Relaxed structures: Fm-3m AgCl(110) on R-3m B6P(01-12)

3 cells of AgCl(110) on 2 of B6P(01-12), with [001] along [01-1-1]; the film is strained by +2.3% and −4.9% in the plane and +1.8% along its normal. The learned potential PET-MAD placed the film on the substrate, for up to three pairs of terminations. DFT then relaxed up to 6 Å on each side of the interface, with the rest of the substrate held and the rest of the film rigid, and the same atoms of each slab alone.

The interface (36 Ag, 120 B, 36 Cl and 20 P atoms), relaxed in r2SCAN+rVV10:
212
Lattice="5.2341 0 0 0 11.9446 0 0 0 56" pbc="T T F"
B 3.919 2.99 6.935
B 3.919 8.962 6.935
B 0.073 2.178 7.048
B 0.073 8.15 7.048
B 0.073 3.8 7.052
B 0.073 9.772 7.052
P 2.77 0.001 7.298
P 2.77 5.973 7.298
B 3.846 1.516 7.806
B 3.847 4.459 7.81
B 3.846 7.489 7.806
B 3.847 10.431 7.81
B 1.209 2.989 8.136
B 1.209 8.961 8.136
B 2.893 2.987 8.305
B 2.893 8.96 8.305
B 0.225 1.544 8.622
B 0.223 4.431 8.626
B 0.225 7.517 8.622
B 0.223 10.403 8.626
P 1.273 0.001 8.946
P 1.273 5.973 8.946
B 3.979 2.048 9.512
B 3.976 3.923 9.515
B 3.979 8.02 9.512
B 3.976 9.895 9.515
B 0.233 2.986 9.638
B 0.233 8.958 9.638
B 2.067 0.001 10.671
B 2.067 5.973 10.671
B 3.546 0.944 10.773
B 3.545 5.028 10.774
B 3.546 6.916 10.773
B 3.545 11 10.774
P 1.085 2.984 11.355
P 1.085 8.957 11.355
B 2.08 1.395 11.707
B 2.08 4.577 11.707
B 2.08 7.367 11.707
B 2.08 10.55 11.707
B 4.621 0 11.991
B 4.621 5.972 11.991
B 1.106 0 12.191
B 1.106 5.972 12.191
B 3.647 1.395 12.475
B 3.647 4.577 12.475
B 3.647 7.367 12.475
B 3.647 10.55 12.475
P 4.639 2.986 12.828
P 4.639 8.958 12.828
B 2.176 0.938 13.413
B 2.176 5.035 13.413
B 2.176 6.91 13.413
B 2.176 11.007 13.413
B 3.671 0 13.524
B 3.671 5.972 13.524
B 0.229 2.986 14.549
B 0.229 8.958 14.549
B 1.724 2.049 14.661
B 1.724 3.924 14.661
B 1.724 8.021 14.661
B 1.724 9.896 14.661
P 4.496 0 15.245
P 4.496 5.972 15.245
B 0.253 1.591 15.598
B 0.253 4.381 15.598
B 0.253 7.564 15.598
B 0.253 10.353 15.598
B 2.794 2.986 15.882
B 2.794 8.958 15.882
B 4.513 2.986 16.082
B 4.513 8.958 16.082
B 1.82 1.591 16.366
B 1.82 4.381 16.366
B 1.82 7.564 16.366
B 1.82 10.353 16.366
P 2.812 0 16.72
P 2.812 5.972 16.72
B 0.349 2.049 17.304
B 0.349 3.924 17.304
B 0.349 8.021 17.304
B 0.349 9.896 17.304
B 1.845 2.986 17.416
B 1.845 8.958 17.416
B 3.636 0 18.44
B 3.636 5.972 18.44
B 5.131 0.938 18.552
B 5.131 5.035 18.552
B 5.131 6.91 18.552
B 5.131 11.007 18.552
P 2.669 2.986 19.136
P 2.669 8.958 19.136
B 3.66 1.395 19.489
B 3.66 4.577 19.489
B 3.66 7.367 19.489
B 3.66 10.55 19.489
B 0.967 0 19.774
B 0.967 5.972 19.774
B 2.686 0 19.973
B 2.686 5.972 19.973
B 5.227 1.395 20.258
B 5.227 4.577 20.258
B 5.227 7.367 20.258
B 5.227 10.55 20.258
P 0.983 2.981 20.608
P 0.987 8.96 20.623
B 3.761 0.927 21.203
B 3.758 5.03 21.182
B 3.756 6.911 21.184
B 3.756 11.009 21.198
B 0.012 5.974 21.301
B 0.025 11.94 21.317
B 1.816 2.967 22.326
B 1.834 8.961 22.344
B 3.309 3.91 22.417
B 3.326 8.024 22.426
B 3.303 2.032 22.478
B 3.319 9.907 22.461
P 0.83 5.978 23.026
P 0.784 11.923 23.085
B 1.838 4.405 23.325
B 1.827 1.549 23.39
B 1.87 7.536 23.36
B 1.855 10.361 23.42
B 4.38 2.978 23.677
B 4.405 8.952 23.652
B 0.855 2.996 23.828
B 0.89 8.935 23.86
B 3.418 4.407 24.088
B 3.465 7.532 24.105
B 3.432 1.531 24.2
B 3.454 10.364 24.177
P 4.429 5.95 24.554
P 4.463 11.92 24.689
B 2.002 3.846 24.933
B 1.939 2.143 25.017
B 2.049 8.048 25.006
B 2.021 9.77 25.079
B 3.419 3.034 25.173
B 3.55 8.912 25.198
Cl 1.274 1.525 26.613
Cl 1.699 7.092 26.568
Cl 1.497 10.472 26.687
Ag 4.474 5.907 27.021
Ag 1.911 4.391 27.109
Ag 4.556 8.885 27.079
Ag 4.312 2.999 27.176
Cl 4.457 0.836 28.919
Ag 2.697 8.367 29.007
Cl 0.222 4.66 29.065
Cl 0.135 8.669 29.435
Ag 1.783 0.641 29.476
Ag 5.094 2.602 31.005
Cl 2.724 6.598 31.022
Cl 2.598 10.572 31.04
Ag 5.201 10.797 31.035
Cl 2.478 2.678 31.128
Ag 0.113 6.54 31.171
Ag 2.581 0.642 33.053
Cl 5.198 0.642 33.053
Ag 2.581 4.623 33.053
Cl 5.198 4.623 33.053
Ag 2.581 8.605 33.053
Cl 5.198 8.605 33.053
Cl 2.581 2.633 35.033
Ag 5.198 2.633 35.033
Cl 2.581 6.614 35.033
Ag 5.198 6.614 35.033
Cl 2.581 10.596 35.033
Ag 5.198 10.596 35.033
Ag 2.581 0.642 37.013
Cl 5.198 0.642 37.013
Ag 2.581 4.623 37.013
Cl 5.198 4.623 37.013
Ag 2.581 8.605 37.013
Cl 5.198 8.605 37.013
Cl 2.581 2.633 38.993
Ag 5.198 2.633 38.993
Cl 2.581 6.614 38.993
Ag 5.198 6.614 38.993
Cl 2.581 10.596 38.993
Ag 5.198 10.596 38.993
Ag 2.581 0.642 40.973
Cl 5.198 0.642 40.973
Ag 2.581 4.623 40.973
Cl 5.198 4.623 40.973
Ag 2.581 8.605 40.973
Cl 5.198 8.605 40.973
Cl 2.581 2.633 42.953
Ag 5.198 2.633 42.953
Cl 2.581 6.614 42.953
Ag 5.198 6.614 42.953
Cl 2.581 10.596 42.953
Ag 5.198 10.596 42.953
Ag 2.574 0.628 44.872
Ag 2.574 4.61 44.872
Ag 2.574 8.591 44.872
Cl 5.197 0.649 44.998
Cl 5.197 4.63 44.998
Cl 5.197 8.612 44.998
Cl 2.586 2.623 46.83
Cl 2.586 6.604 46.83
Cl 2.586 10.586 46.83
Ag 5.204 2.63 47.155
Ag 5.204 6.611 47.155
Ag 5.204 10.593 47.155
Ag 2.577 0.623 48.668
Ag 2.577 4.604 48.668
Ag 2.577 8.586 48.668
Cl 5.196 0.646 49.061
Cl 5.196 4.628 49.061
Cl 5.196 8.61 49.061

The strained slab of Fm-3m AgCl(110) alone (36 Ag and 36 Cl atoms), relaxed in r2SCAN+rVV10:
72
Lattice="5.2341 0 0 0 11.9446 0 0 0 35.84" pbc="T T F"
Cl 3.217 2.546 6.891
Cl 2.151 6.494 6.9
Cl 2.151 10.539 6.9
Ag 0.688 2.555 7.428
Ag 4.679 6.503 7.421
Ag 4.678 10.546 7.424
Ag 2.673 0.573 8.745
Ag 2.666 4.519 8.746
Ag 2.627 8.518 8.707
Cl 0.056 0.572 9.142
Cl 0.048 4.537 9.144
Cl 0.001 8.526 9.109
Cl 2.64 2.563 10.928
Cl 2.671 6.547 10.924
Cl 2.673 10.523 10.921
Ag 0.021 2.556 11.096
Ag 0.058 6.544 11.08
Ag 0.06 10.513 11.079
Cl 0.043 0.571 12.982
Ag 2.66 0.571 12.982
Cl 0.043 4.553 12.982
Ag 2.66 4.553 12.982
Cl 0.043 8.534 12.982
Ag 2.66 8.534 12.982
Ag 0.043 2.562 14.962
Cl 2.66 2.562 14.962
Ag 0.043 6.543 14.962
Cl 2.66 6.543 14.962
Ag 0.043 10.525 14.962
Cl 2.66 10.525 14.962
Cl 0.043 0.571 16.942
Ag 2.66 0.571 16.942
Cl 0.043 4.553 16.942
Ag 2.66 4.553 16.942
Cl 0.043 8.534 16.942
Ag 2.66 8.534 16.942
Ag 0.043 2.562 18.922
Cl 2.66 2.562 18.922
Ag 0.043 6.543 18.922
Cl 2.66 6.543 18.922
Ag 0.043 10.525 18.922
Cl 2.66 10.525 18.922
Cl 0.043 0.571 20.902
Ag 2.66 0.571 20.902
Cl 0.043 4.553 20.902
Ag 2.66 4.553 20.902
Cl 0.043 8.534 20.902
Ag 2.66 8.534 20.902
Ag 0.043 2.562 22.882
Cl 2.66 2.562 22.882
Ag 0.043 6.543 22.882
Cl 2.66 6.543 22.882
Ag 0.043 10.525 22.882
Cl 2.66 10.525 22.882
Ag 2.654 0.557 24.801
Ag 2.654 4.539 24.801
Ag 2.654 8.521 24.801
Cl 0.042 0.578 24.927
Cl 0.042 4.56 24.927
Cl 0.042 8.541 24.927
Cl 2.665 2.552 26.759
Cl 2.665 6.533 26.759
Cl 2.665 10.515 26.759
Ag 0.049 2.559 27.084
Ag 0.049 6.541 27.084
Ag 0.049 10.522 27.084
Ag 2.656 0.552 28.597
Ag 2.656 4.534 28.597
Ag 2.656 8.515 28.597
Cl 0.041 0.576 28.99
Cl 0.041 4.557 28.99
Cl 0.041 8.539 28.99
